Relaxed surfaces of BaLaFeO4 (I4mm)

Miller indices refer to the conventional cell with roughly a = 4.0 Å, c = 13.0 Å. A slab's termination, or an adsorbate's site, needn't be the most stable one. Unless it was free, the lattice is the bulk crystal's, which may come from another functional.

A (001) slab (8 Ba, 8 Fe, 8 La and 32 O atoms), relaxed in r2SCAN+U with the first 16 atoms held:
56
Lattice="5.5876 0 0 0 11.1763 0 0 0 26.6451" pbc="T T F"
La 2.794 0 11.999
La 0 2.794 11.999
La 2.794 5.588 11.999
La 0 8.382 11.999
O 0 0 12.261
O 2.794 2.794 12.261
O 0 5.588 12.261
O 2.794 8.382 12.261
O 2.794 0 14.384
O 0 2.794 14.384
O 2.794 5.588 14.384
O 0 8.382 14.384
Ba 0 0 14.797
Ba 2.794 2.794 14.797
Ba 0 5.588 14.797
Ba 2.794 8.382 14.797
O 0 0 8.166
O 2.794 2.794 8.166
O 0 5.588 8.166
O 2.794 8.383 8.166
Ba 2.794 0 8.257
Ba 0 2.794 8.256
Ba 2.794 5.589 8.257
Ba 0 8.382 8.256
Fe 0 0 10.12
Fe 2.794 2.794 10.119
Fe 0 5.588 10.12
Fe 2.794 8.382 10.12
O 1.395 1.399 10.368
O 4.193 1.399 10.369
O 1.395 4.189 10.369
O 4.193 4.188 10.369
O 1.395 6.987 10.368
O 4.193 6.987 10.367
O 1.395 9.778 10.369
O 4.193 9.778 10.369
Fe 5.567 2.819 16.406
Fe 0.019 8.404 16.401
Fe 2.813 11.148 16.618
O 1.385 1.41 16.681
Fe 2.775 5.558 16.665
O 4.202 7.003 16.669
O 4.228 1.415 16.827
O 1.362 7 16.826
O 4.214 9.757 16.843
O 1.372 4.163 16.912
O 4.209 4.166 16.899
O 1.382 9.752 16.861
La 0.114 0.141 18.432
La 5.454 5.803 18.436
La 2.968 8.277 18.428
La 2.608 2.606 18.456
O 2.664 0.174 18.714
O 2.976 5.858 18.74
O 5.196 8.008 19.027
O 0.434 2.278 19.114

A (100) slab (12 Ba, 12 Fe, 12 La and 48 O atoms), relaxed in r2SCAN+U:
84
Lattice="7.9024 0 0 0 12.9673 0 0 0 25.6781" pbc="T T F"
O 1.976 4.335 7.829
O 5.927 4.335 7.829
O 1.975 10.884 7.784
O 5.927 10.884 7.784
Ba 0 12.902 7.939
Ba 3.951 12.902 7.939
Fe 0 4.207 7.989
Fe 3.951 4.207 7.989
O 0 7.257 8.121
O 3.951 7.257 8.121
La 0 9.339 8.097
La 3.951 9.339 8.097
O 0 2.351 8.416
O 3.952 2.351 8.416
O 1.975 0.257 9.749
O 5.926 0.257 9.749
Ba 1.976 6.493 9.682
Ba 5.927 6.493 9.682
La 1.976 2.736 9.936
La 5.927 2.736 9.936
O 0 4.55 9.855
O 3.952 4.55 9.855
O 0 11.044 9.901
O 3.951 11.044 9.901
Fe 1.976 11.128 9.897
Fe 5.927 11.128 9.897
O 1.976 9.08 9.992
O 5.927 9.08 9.992
O 1.976 4.478 11.827
O 5.927 4.478 11.827
Fe 0.001 4.684 11.825
Fe 3.952 4.684 11.825
Ba 0 0 11.914
Ba 3.952 0 11.914
O 0.001 2.539 11.87
O 3.952 2.539 11.87
O 0 6.854 11.882
O 3.952 6.854 11.882
La 0 9.289 11.88
La 3.952 9.289 11.88
O 1.976 11.026 11.879
O 5.927 11.026 11.879
O 1.976 0.37 13.796
O 5.927 0.37 13.796
La 1.976 2.805 13.798
La 5.927 2.805 13.798
O 0.001 4.543 13.799
O 3.952 4.543 13.799
Ba 1.976 6.484 13.764
Ba 5.928 6.484 13.764
O 1.976 9.022 13.808
O 5.927 9.022 13.808
O 0 10.962 13.851
O 3.952 10.962 13.851
Fe 1.976 11.168 13.853
Fe 5.927 11.168 13.853
O 0.001 2.597 15.686
O 3.952 2.597 15.686
La 0.001 9.22 15.742
La 3.952 9.22 15.742
Fe 0.001 4.645 15.781
O 1.977 4.56 15.777
Fe 3.952 4.645 15.781
O 5.928 4.56 15.777
O 1.976 11.034 15.823
O 5.927 11.034 15.823
O 0.001 6.74 15.929
O 3.953 6.74 15.929
Ba 0.001 0.01 15.996
Ba 3.952 0.01 15.996
O 1.976 8.835 17.262
O 5.927 8.835 17.262
O 1.977 0.773 17.557
O 5.928 0.773 17.557
La 1.977 2.855 17.581
La 5.928 2.855 17.581
Ba 1.977 6.418 17.739
Ba 5.928 6.418 17.739
Fe 1.976 10.69 17.689
Fe 5.928 10.69 17.689
O 0.001 10.818 17.849
O 3.952 10.818 17.849
O 0.001 4.4 17.894
O 3.952 4.4 17.894

A (101) slab (6 Ba, 6 Fe, 6 La and 24 O atoms), relaxed in r2SCAN+U with the first 14 atoms held:
42
Lattice="7.06 0 0 2.2111 7.5868 0 0 0 26.4647" pbc="T T F"
Fe 0.646 1.87 11.68
O 1.295 3.739 11.71
Fe 1.752 5.663 11.68
O 2.401 7.532 11.71
O 2.527 1.322 12.277
O 3.633 5.115 12.277
Ba 4.856 0.643 13.016
Ba 5.961 4.437 13.016
O 7.249 2.003 13.6
O 8.355 5.797 13.6
La 2.286 3.45 14.09
La 3.392 7.243 14.09
O 4.476 2.812 14.785
O 5.582 6.605 14.785
O 2.411 3.413 7.808
O 3.516 7.207 7.807
Fe 2.095 1.447 8.096
Fe 3.201 5.241 8.096
O 3.604 1.008 9.06
O 4.71 4.802 9.06
Ba 5.991 0.312 9.261
Ba 7.096 4.105 9.261
O 1.128 1.73 9.69
O 2.233 5.523 9.69
La 3.465 3.106 10.462
La 4.571 6.899 10.462
O 5.677 2.461 10.942
O 6.783 6.255 10.942
O 6.059 0.293 15.391
O 7.165 4.086 15.391
Fe 6.486 2.225 15.466
Fe 7.592 6.019 15.466
O 1.457 1.636 15.843
O 2.563 5.429 15.843
Ba 3.688 0.983 17.06
Ba 4.794 4.777 17.06
O 6.296 2.281 17.431
O 7.401 6.074 17.431
La 1.145 3.781 17.642
La 2.251 7.575 17.642
O 3.071 3.222 18.165
O 4.177 7.015 18.166

A (114) slab (6 Ba, 6 Fe, 6 La and 24 O atoms), relaxed in r2SCAN+U with the first 17 atoms held:
42
Lattice="5.5876 0 0 -2.7938 8.5595 0 0 0 28.4987" pbc="T T F"
O -1.397 5.523 12.133
O 1.397 5.523 12.133
La 2.794 7.709 12.173
O 0 7.908 12.344
Fe 2.794 4.532 13.123
O 0 0.956 13.729
Ba 2.794 1.269 13.999
O 1.397 3.699 14.249
O 4.191 3.699 14.249
La 0 5.885 14.289
O 2.794 6.083 14.46
Fe 0 2.708 15.239
O 0 7.691 15.846
Ba 2.794 8.004 16.116
O 1.397 1.875 16.366
O 4.191 1.875 16.366
La 2.794 4.061 16.405
O -0.135 0.589 7.478
La 0.187 2.686 8.165
O 2.371 2.548 8.578
Fe 2.768 8.205 9.006
O -0.028 4.578 9.643
Ba 2.796 4.824 9.805
O 1.398 7.334 9.934
O -1.398 7.405 9.938
La 2.812 0.946 10.229
O -0.082 1.242 10.153
Fe -0.005 6.269 10.907
O 2.813 2.79 11.621
Ba 0.002 3.106 12
O -0.001 4.348 16.512
Fe 2.795 0.991 17.582
O 2.795 5.969 17.934
Ba 0.001 6.21 18.405
O 4.214 0.096 18.55
La 0 2.324 18.459
O 2.796 2.751 18.481
O 1.375 0.097 18.552
Fe 2.794 7.533 19.208
O 0.004 3.999 19.847
Ba 2.794 4.283 20.541
O 2.789 6.667 20.749
